Relaxed structures from a DFT study of CH3CH2CHC adsorbed on Al-terminated RuAl(100)

They can include metastable forms and reference structures, such as a clean host or a free molecule. Learned potentials proposed many of the starting structures, and made any amorphous part.

A slab (Al48C4H6Ru36), relaxed in rev-vdW-DF2 with the first 48 atoms held:
94
Lattice="10.7907 0 0 -4.1503 9.9606 0 0 0 27.5" pbc="T T F"
Al 0 0 6
Al 4.15 0.83 6
Al 8.3 1.66 6
Al 1.66 2.49 6
Al 5.81 3.32 6
Al -0.83 4.15 6
Al 3.32 4.98 6
Al 7.471 5.81 6
Al 0.83 6.64 6
Al 4.98 7.471 6
Al -1.66 8.3 6
Al 2.49 9.131 6
Ru 2.075 0.415 7.496
Ru 6.225 1.245 7.496
Ru -0.415 2.075 7.496
Ru 3.735 2.905 7.496
Ru 7.886 3.735 7.496
Ru 1.245 4.565 7.496
Ru 5.395 5.395 7.496
Ru -1.245 6.225 7.496
Ru 2.905 7.056 7.496
Ru 7.055 7.886 7.496
Ru 0.415 8.716 7.496
Ru 4.565 9.546 7.496
Al 0 0 8.993
Al 4.15 0.83 8.993
Al 8.3 1.66 8.993
Al 1.66 2.49 8.993
Al 5.81 3.32 8.993
Al -0.83 4.15 8.993
Al 3.32 4.98 8.993
Al 7.471 5.81 8.993
Al 0.83 6.64 8.993
Al 4.98 7.471 8.993
Al -1.66 8.3 8.993
Al 2.49 9.131 8.993
Ru 2.075 0.415 10.489
Ru 6.225 1.245 10.489
Ru -0.415 2.075 10.489
Ru 3.735 2.905 10.489
Ru 7.886 3.735 10.489
Ru 1.245 4.565 10.489
Ru 5.395 5.395 10.489
Ru -1.245 6.225 10.489
Ru 2.905 7.056 10.489
Ru 7.055 7.886 10.489
Ru 0.415 8.716 10.489
Ru 4.565 9.546 10.489
Al 4.157 0.829 11.966
Al 8.299 1.661 11.96
Al 1.663 2.49 11.962
Al 5.803 3.333 11.995
Al -0.83 4.151 11.963
Al 3.335 4.981 11.97
Al 7.462 5.815 11.981
Al 0.827 6.64 11.967
Al 4.987 7.451 11.971
Al -1.659 8.295 11.968
Al 2.487 9.133 11.967
Al -4.147 9.959 11.962
Ru 2.078 0.416 13.512
Ru 6.228 1.248 13.547
Ru -0.405 2.071 13.528
Ru 3.745 2.909 13.519
Ru 7.885 3.74 13.48
Ru 1.232 4.56 13.513
Ru -1.245 6.222 13.545
Ru 2.91 7.051 13.536
Ru 7.059 7.88 13.533
Ru 0.415 8.713 13.529
Ru 4.565 9.563 13.501
Ru 5.416 5.396 13.635
Al 4.142 0.83 14.788
Al 8.306 1.689 14.778
Al 1.677 2.492 14.783
Al -0.857 4.135 14.785
Al 3.277 4.957 14.787
Al 0.834 6.638 14.79
Al 4.967 7.535 14.77
Al -1.663 8.31 14.793
Al 2.494 9.128 14.784
Al -4.145 9.95 14.783
Al 5.822 3.219 14.941
Al 7.537 5.824 14.886
C 5.757 4.98 15.757
C 6.158 5.692 16.866
H 6.132 6.808 16.9
H 6.81 4.045 18.056
C 6.422 5.066 18.213
H 4.378 4.404 18.544
H 7.197 5.637 18.752
C 5.141 5.01 19.056
H 4.725 6.018 19.207
H 5.328 4.567 20.045

A slab (Al48C4H6Ru36), relaxed in rev-vdW-DF2 with the first 48 atoms held:
94
Lattice="10.7907 0 0 -4.1503 9.9606 0 0 0 27.5" pbc="T T F"
Al 0 0 6
Al 4.15 0.83 6
Al 8.3 1.66 6
Al 1.66 2.49 6
Al 5.81 3.32 6
Al -0.83 4.15 6
Al 3.32 4.98 6
Al 7.471 5.81 6
Al 0.83 6.64 6
Al 4.98 7.471 6
Al -1.66 8.3 6
Al 2.49 9.131 6
Ru 2.075 0.415 7.496
Ru 6.225 1.245 7.496
Ru -0.415 2.075 7.496
Ru 3.735 2.905 7.496
Ru 7.886 3.735 7.496
Ru 1.245 4.565 7.496
Ru 5.395 5.395 7.496
Ru -1.245 6.225 7.496
Ru 2.905 7.056 7.496
Ru 7.055 7.886 7.496
Ru 0.415 8.716 7.496
Ru 4.565 9.546 7.496
Al 0 0 8.993
Al 4.15 0.83 8.993
Al 8.3 1.66 8.993
Al 1.66 2.49 8.993
Al 5.81 3.32 8.993
Al -0.83 4.15 8.993
Al 3.32 4.98 8.993
Al 7.471 5.81 8.993
Al 0.83 6.64 8.993
Al 4.98 7.471 8.993
Al -1.66 8.3 8.993
Al 2.49 9.131 8.993
Ru 2.075 0.415 10.489
Ru 6.225 1.245 10.489
Ru -0.415 2.075 10.489
Ru 3.735 2.905 10.489
Ru 7.886 3.735 10.489
Ru 1.245 4.565 10.489
Ru 5.395 5.395 10.489
Ru -1.245 6.225 10.489
Ru 2.905 7.056 10.489
Ru 7.055 7.886 10.489
Ru 0.415 8.716 10.489
Ru 4.565 9.546 10.489
Al 4.158 0.816 11.995
Al 8.297 1.66 11.962
Al 1.662 2.49 11.96
Al 5.804 3.321 11.966
Al -0.833 4.152 11.962
Al 3.324 4.977 11.967
Al 7.469 5.815 11.967
Al 0.823 6.661 11.971
Al 4.983 7.47 11.967
Al -1.65 8.296 11.981
Al 2.475 9.13 11.971
Al -4.15 9.96 11.962
Ru 2.076 0.411 13.477
Ru 6.215 1.241 13.521
Ru -0.425 2.08 13.528
Ru 3.733 2.902 13.548
Ru 7.883 3.735 13.513
Ru 1.246 4.548 13.501
Ru 5.395 5.398 13.529
Ru -1.249 6.23 13.532
Ru 2.902 7.06 13.536
Ru 7.055 7.889 13.543
Ru 4.579 9.551 13.513
Ru 0.395 8.715 13.64
Al 0.028 0.014 14.784
Al 8.284 1.659 14.783
Al 1.655 2.461 14.778
Al 5.819 3.321 14.789
Al -0.835 4.162 14.783
Al 3.316 4.982 14.784
Al 7.474 5.802 14.793
Al 0.843 6.575 14.769
Al 4.978 7.473 14.79
Al 2.535 9.154 14.787
Al 4.138 0.93 14.943
Al -1.726 8.289 14.88
C 0.045 9.135 15.771
H -0.35 7.306 16.902
C -0.361 8.422 16.876
H 3.379 0.158 18.102
H -2.891 8.736 18.065
C -0.733 9.022 18.21
C -2.063 8.484 18.747
H -2.037 7.387 18.845
H 0.069 8.8 18.939
H -2.296 8.905 19.736

A slab (Al48C4H6Ru36), relaxed in rev-vdW-DF2 with the first 48 atoms held:
94
Lattice="10.7907 0 0 -4.1503 9.9606 0 0 0 27.5" pbc="T T F"
Al 0 0 6
Al 4.15 0.83 6
Al 8.3 1.66 6
Al 1.66 2.49 6
Al 5.81 3.32 6
Al -0.83 4.15 6
Al 3.32 4.98 6
Al 7.471 5.81 6
Al 0.83 6.64 6
Al 4.98 7.471 6
Al -1.66 8.3 6
Al 2.49 9.131 6
Ru 2.075 0.415 7.496
Ru 6.225 1.245 7.496
Ru -0.415 2.075 7.496
Ru 3.735 2.905 7.496
Ru 7.886 3.735 7.496
Ru 1.245 4.565 7.496
Ru 5.395 5.395 7.496
Ru -1.245 6.225 7.496
Ru 2.905 7.056 7.496
Ru 7.055 7.886 7.496
Ru 0.415 8.716 7.496
Ru 4.565 9.546 7.496
Al 0 0 8.993
Al 4.15 0.83 8.993
Al 8.3 1.66 8.993
Al 1.66 2.49 8.993
Al 5.81 3.32 8.993
Al -0.83 4.15 8.993
Al 3.32 4.98 8.993
Al 7.471 5.81 8.993
Al 0.83 6.64 8.993
Al 4.98 7.471 8.993
Al -1.66 8.3 8.993
Al 2.49 9.131 8.993
Ru 2.075 0.415 10.489
Ru 6.225 1.245 10.489
Ru -0.415 2.075 10.489
Ru 3.735 2.905 10.489
Ru 7.886 3.735 10.489
Ru 1.245 4.565 10.489
Ru 5.395 5.395 10.489
Ru -1.245 6.225 10.489
Ru 2.905 7.056 10.489
Ru 7.055 7.886 10.489
Ru 0.415 8.716 10.489
Ru 4.565 9.546 10.489
Al 4.154 0.838 11.981
Al 8.306 1.632 11.962
Al 1.674 2.492 11.981
Al 5.791 3.3 11.98
Al -0.803 4.155 11.962
Al 3.298 4.975 11.965
Al 7.481 5.835 11.979
Al 0.818 6.639 11.978
Al 4.977 7.492 11.965
Al -1.666 8.295 11.98
Al 2.487 9.144 11.979
Al 6.644 9.948 11.98
Ru 7.89 3.73 13.406
Ru 5.391 5.396 13.426
Ru 2.077 0.413 13.531
Ru -0.409 2.072 13.547
Ru 1.247 4.566 13.532
Ru 2.897 7.062 13.541
Ru 0.412 8.718 13.529
Ru 4.566 9.543 13.532
Ru 6.228 1.287 13.571
Ru 3.772 2.922 13.578
Ru -1.281 6.209 13.563
Ru 7.055 7.846 13.575
Al 4.153 0.832 14.809
Al 8.299 1.685 14.783
Al 1.682 2.499 14.797
Al -0.856 4.146 14.78
Al 3.346 4.993 14.788
Al 0.806 6.632 14.795
Al 4.981 7.44 14.786
Al -1.661 8.294 14.808
Al 2.489 9.156 14.794
Al 6.641 9.938 14.797
Al 5.873 3.412 15.026
Al 7.411 5.714 15.014
C 6.762 4.478 16.478
H -0.971 4.44 17.754
C 7.038 4.367 17.792
H 8.073 6.227 18.008
H 6.635 3.53 18.39
C 7.97 5.273 18.556
C -1.436 4.635 18.738
H -1.508 3.671 19.264
H -0.756 5.287 19.307
H 7.551 5.51 19.55

A slab (Al48C4H6Ru36), relaxed in rev-vdW-DF2 with the first 48 atoms held:
94
Lattice="10.7907 0 0 -4.1503 9.9606 0 0 0 27.5" pbc="T T F"
Al 0 0 6
Al 4.15 0.83 6
Al 8.3 1.66 6
Al 1.66 2.49 6
Al 5.81 3.32 6
Al -0.83 4.15 6
Al 3.32 4.98 6
Al 7.471 5.81 6
Al 0.83 6.64 6
Al 4.98 7.471 6
Al -1.66 8.3 6
Al 2.49 9.131 6
Ru 2.075 0.415 7.496
Ru 6.225 1.245 7.496
Ru -0.415 2.075 7.496
Ru 3.735 2.905 7.496
Ru 7.886 3.735 7.496
Ru 1.245 4.565 7.496
Ru 5.395 5.395 7.496
Ru -1.245 6.225 7.496
Ru 2.905 7.056 7.496
Ru 7.055 7.886 7.496
Ru 0.415 8.716 7.496
Ru 4.565 9.546 7.496
Al 0 0 8.993
Al 4.15 0.83 8.993
Al 8.3 1.66 8.993
Al 1.66 2.49 8.993
Al 5.81 3.32 8.993
Al -0.83 4.15 8.993
Al 3.32 4.98 8.993
Al 7.471 5.81 8.993
Al 0.83 6.64 8.993
Al 4.98 7.471 8.993
Al -1.66 8.3 8.993
Al 2.49 9.131 8.993
Ru 2.075 0.415 10.489
Ru 6.225 1.245 10.489
Ru -0.415 2.075 10.489
Ru 3.735 2.905 10.489
Ru 7.886 3.735 10.489
Ru 1.245 4.565 10.489
Ru 5.395 5.395 10.489
Ru -1.245 6.225 10.489
Ru 2.905 7.056 10.489
Ru 7.055 7.886 10.489
Ru 0.415 8.716 10.489
Ru 4.565 9.546 10.489
Al 10.787 0.002 11.962
Al 4.154 0.827 11.967
Al 8.299 1.665 11.967
Al 1.653 2.51 11.972
Al 5.813 3.32 11.967
Al -0.82 4.145 11.981
Al 3.305 4.979 11.971
Al 7.47 5.809 11.962
Al 0.838 6.627 11.995
Al 4.977 7.471 11.962
Al -1.658 8.3 11.96
Al 2.484 9.132 11.966
Ru 2.076 0.398 13.501
Ru 6.225 1.248 13.529
Ru -0.419 2.08 13.532
Ru 3.731 2.91 13.536
Ru 7.885 3.739 13.542
Ru 5.409 5.4 13.513
Ru -1.244 6.221 13.477
Ru 2.895 7.052 13.521
Ru 7.046 7.89 13.528
Ru 0.412 8.713 13.548
Ru 4.563 9.545 13.513
Ru 1.225 4.565 13.641
Al -0.005 0.011 14.783
Al 4.146 0.832 14.784
Al 8.304 1.652 14.793
Al 1.673 2.425 14.77
Al 5.808 3.323 14.79
Al 3.365 5.004 14.788
Al 7.498 5.825 14.783
Al 4.964 7.469 14.783
Al -1.665 8.271 14.778
Al 2.498 9.131 14.789
Al -0.897 4.138 14.879
Al 0.818 6.741 14.943
C 0.872 4.985 15.772
H 0.466 3.16 16.906
C 0.46 4.276 16.878
H 8.711 4.676 18.018
H 0.085 5.979 18.105
C 0.084 4.882 18.208
C -1.276 4.389 18.715
H -1.291 3.292 18.805
H 0.862 4.628 18.952
H -1.512 4.812 19.703

A slab (Al48C4H6Ru36), relaxed in rev-vdW-DF2 with the first 48 atoms held:
94
Lattice="10.7907 0 0 -4.1503 9.9606 0 0 0 27.5" pbc="T T F"
Al 0 0 6
Al 4.15 0.83 6
Al 8.3 1.66 6
Al 1.66 2.49 6
Al 5.81 3.32 6
Al -0.83 4.15 6
Al 3.32 4.98 6
Al 7.471 5.81 6
Al 0.83 6.64 6
Al 4.98 7.471 6
Al -1.66 8.3 6
Al 2.49 9.131 6
Ru 2.075 0.415 7.496
Ru 6.225 1.245 7.496
Ru -0.415 2.075 7.496
Ru 3.735 2.905 7.496
Ru 7.886 3.735 7.496
Ru 1.245 4.565 7.496
Ru 5.395 5.395 7.496
Ru -1.245 6.225 7.496
Ru 2.905 7.056 7.496
Ru 7.055 7.886 7.496
Ru 0.415 8.716 7.496
Ru 4.565 9.546 7.496
Al 0 0 8.993
Al 4.15 0.83 8.993
Al 8.3 1.66 8.993
Al 1.66 2.49 8.993
Al 5.81 3.32 8.993
Al -0.83 4.15 8.993
Al 3.32 4.98 8.993
Al 7.471 5.81 8.993
Al 0.83 6.64 8.993
Al 4.98 7.471 8.993
Al -1.66 8.3 8.993
Al 2.49 9.131 8.993
Ru 2.075 0.415 10.489
Ru 6.225 1.245 10.489
Ru -0.415 2.075 10.489
Ru 3.735 2.905 10.489
Ru 7.886 3.735 10.489
Ru 1.245 4.565 10.489
Ru 5.395 5.395 10.489
Ru -1.245 6.225 10.489
Ru 2.905 7.056 10.489
Ru 7.055 7.886 10.489
Ru 0.415 8.716 10.489
Ru 4.565 9.546 10.489
Al 10.787 0.003 11.967
Al 4.154 0.829 11.962
Al 8.307 1.659 11.966
Al 1.659 2.49 11.959
Al 5.813 3.32 11.962
Al -0.838 4.163 11.994
Al 3.322 4.982 11.963
Al 7.485 5.812 11.97
Al 0.821 6.646 11.979
Al 4.976 7.47 11.968
Al -1.653 8.28 11.971
Al 2.492 9.126 11.968
Ru 2.075 0.431 13.5
Ru 6.228 1.246 13.513
Ru -0.412 2.078 13.548
Ru 3.746 2.901 13.528
Ru 7.895 3.739 13.52
Ru 1.246 4.568 13.476
Ru 5.382 5.391 13.516
Ru 2.904 7.052 13.546
Ru 7.059 7.882 13.537
Ru 0.419 8.711 13.533
Ru 4.564 9.543 13.529
Ru -1.225 6.226 13.628
Al 4.155 0.819 14.783
Al 8.292 1.661 14.789
Al 1.666 2.517 14.776
Al 5.828 3.321 14.784
Al 3.292 4.965 14.786
Al 7.431 5.789 14.786
Al 4.984 7.468 14.791
Al -1.673 8.364 14.769
Al 2.486 9.14 14.794
Al -4.146 9.959 14.785
Al -0.817 4.056 14.933
Al 0.885 6.646 14.873
C -0.885 5.798 15.782
C -0.553 6.533 16.892
H -0.572 7.65 16.887
H 0.629 4.078 17.746
H -1.109 3.997 18.097
C -0.256 5.995 18.277
C -0.166 4.479 18.394
H 0.683 6.457 18.635
H -1.038 6.379 18.961
H 0.058 4.185 19.43
